Relaxed crystal structures

Ta4CN3 (Pm-3m), relaxed in r2SCAN:
{"group": "Pm-3m", "cell": {"a": 4.412}, "sites": [["Ta", "1a", 0, 0, 0], ["Ta", "3c", 0, 0.5, 0.5], ["C", "1b", 0.5, 0.5, 0.5], ["N", "3d", 0.5, 0, 0]]}

Ta2N (P-31m), relaxed in r2SCAN:
{"group": "P-31m", "cell": {"a": 5.292, "c": 4.928}, "sites": [["Ta", "6k", 0.3333, 0, 0.2466], ["N", "1a", 0, 0, 0], ["N", "2d", "1/3", "2/3", 0.5]]}

TaN (P-62m), relaxed in r2SCAN:
{"group": "P-62m", "cell": {"a": 5.201, "c": 2.908}, "sites": [["Ta", "1a", 0, 0, 0], ["Ta", "2d", "1/3", "2/3", 0.5], ["N", "3f", 0.3923, 0, 0]]}

Ta5N6 (P63/mcm), relaxed in r2SCAN:
{"group": "P6_3/mcm", "cell": {"a": 5.185, "c": 10.421}, "sites": [["Ta", "4d", "1/3", "2/3", 0], ["Ta", "6g", 0.3241, 0, 0.25], ["N", "12k", 0.3414, 0, 0.6214]]}

Ta6CN (P-31c), relaxed in r2SCAN:
{"group": "P-31c", "cell": {"a": 5.262, "c": 9.952}, "sites": [["Ta", "12i", -0.0002, 0.3333, 0.6242], ["C", "2c", "1/3", "2/3", 0.25], ["N", "2b", 0, 0, 0]]}

Ta3N (P6322), relaxed in r2SCAN:
{"group": "P6_322", "cell": {"a": 5.261, "c": 4.92}, "sites": [["Ta", "6g", 0.3374, 0, 0], ["N", "2c", "1/3", "2/3", 0.25]]}

Ta4C3 (R3m), relaxed in r2SCAN:
{"group": "R3m", "cell": {"a": 3.119, "c": 30.643}, "sites": [["Ta", "3a", 0, 0, 0], ["Ta", "3a", 0, 0, 0.1637], ["Ta", "3a", 0, 0, 0.4147], ["Ta", "3a", 0, 0, 0.5847], ["C", "3a", 0, 0, 0.2926], ["C", "3a", 0, 0, 0.786], ["C", "3a", 0, 0, 0.875]]}

Ta4C2N (R-3m), relaxed in r2SCAN:
{"group": "R-3m", "cell": {"a": 3.136, "c": 30.107}, "sites": [["Ta", "6c", 0, 0, 0.125], ["Ta", "6c", 0, 0, 0.2878], ["C", "6c", 0, 0, 0.4193], ["N", "3a", 0, 0, 0]]}

Ta6C3N (R3), relaxed in r2SCAN:
{"group": "R3", "cell": {"a": 5.401, "c": 15.026}, "sites": [["Ta", "9b", 0, 0.3268, 0], ["Ta", "9b", 0.0081, 0.6688, 0.1668], ["C", "3a", 0, 0, 0.0898], ["C", "3a", 0, 0, 0.4104], ["C", "3a", 0, 0, 0.9098], ["N", "3a", 0, 0, 0.5913]]}

Ta4CN (C2/m), relaxed in r2SCAN:
{"group": "C2/m", "cell": {"a": 11.169, "b": 3.1, "c": 5.368, "beta": 118.79}, "sites": [["Ta", "4i", 0.1279, 0, 0.797], ["Ta", "4i", 0.3736, 0, 0.706], ["C", "2a", 0, 0, 0], ["N", "2d", 0, 0.5, 0.5]]}

Ta4C3 (R-3m), relaxed in r2SCAN:
{"group": "R-3m", "cell": {"a": 3.135, "c": 30.294}, "sites": [["Ta", "6c", 0, 0, 0.1259], ["Ta", "6c", 0, 0, 0.2895], ["C", "3a", 0, 0, 0], ["C", "6c", 0, 0, 0.4196]]}
